Relaxed crystal structures

CoO2 (Pnnm), no spin, relaxed in r2SCAN:
{"group": "Pnnm", "cell": {"a": 4.393, "b": 4.051, "c": 2.818}, "sites": [["Co", "2a", 0, 0, 0], ["O", "4g", 0.3374, 0.2677, 0]]}

CoO2 (I41/amd), relaxed in r2SCAN:
{"group": "I4_1/amd", "origin": 1, "cell": {"a": 3.612, "c": 8.731}, "sites": [["Co", "4a", 0, 0, 0], ["O", "8e", 0, 0, 0.2116]]}

RuO2 (Pnma), no spin, relaxed in r2SCAN:
{"group": "Pbnm", "cell": {"a": 4.813, "b": 9.337, "c": 3.08}, "sites": [["Ru", "4c", 0.0583, 0.1414, 0.25], ["O", "4c", 0.1326, 0.7688, 0.25], ["O", "4c", 0.8021, 0.9748, 0.25]]}

CoO2 (Pnma), relaxed in r2SCAN:
{"group": "Pbnm", "cell": {"a": 4.38, "b": 8.928, "c": 2.815}, "sites": [["Co", "4c", 0.0249, 0.1359, 0.25], ["O", "4c", 0.1814, 0.7801, 0.25], ["O", "4c", 0.7839, 0.9654, 0.25]]}

CoO2 (I4/m), no spin, relaxed in r2SCAN:
{"group": "I4/m", "cell": {"a": 9.412, "c": 2.811}, "sites": [["Co", "8h", 0.3481, 0.1641, 0], ["O", "8h", 0.1559, 0.2052, 0], ["O", "8h", 0.5412, 0.1606, 0]]}
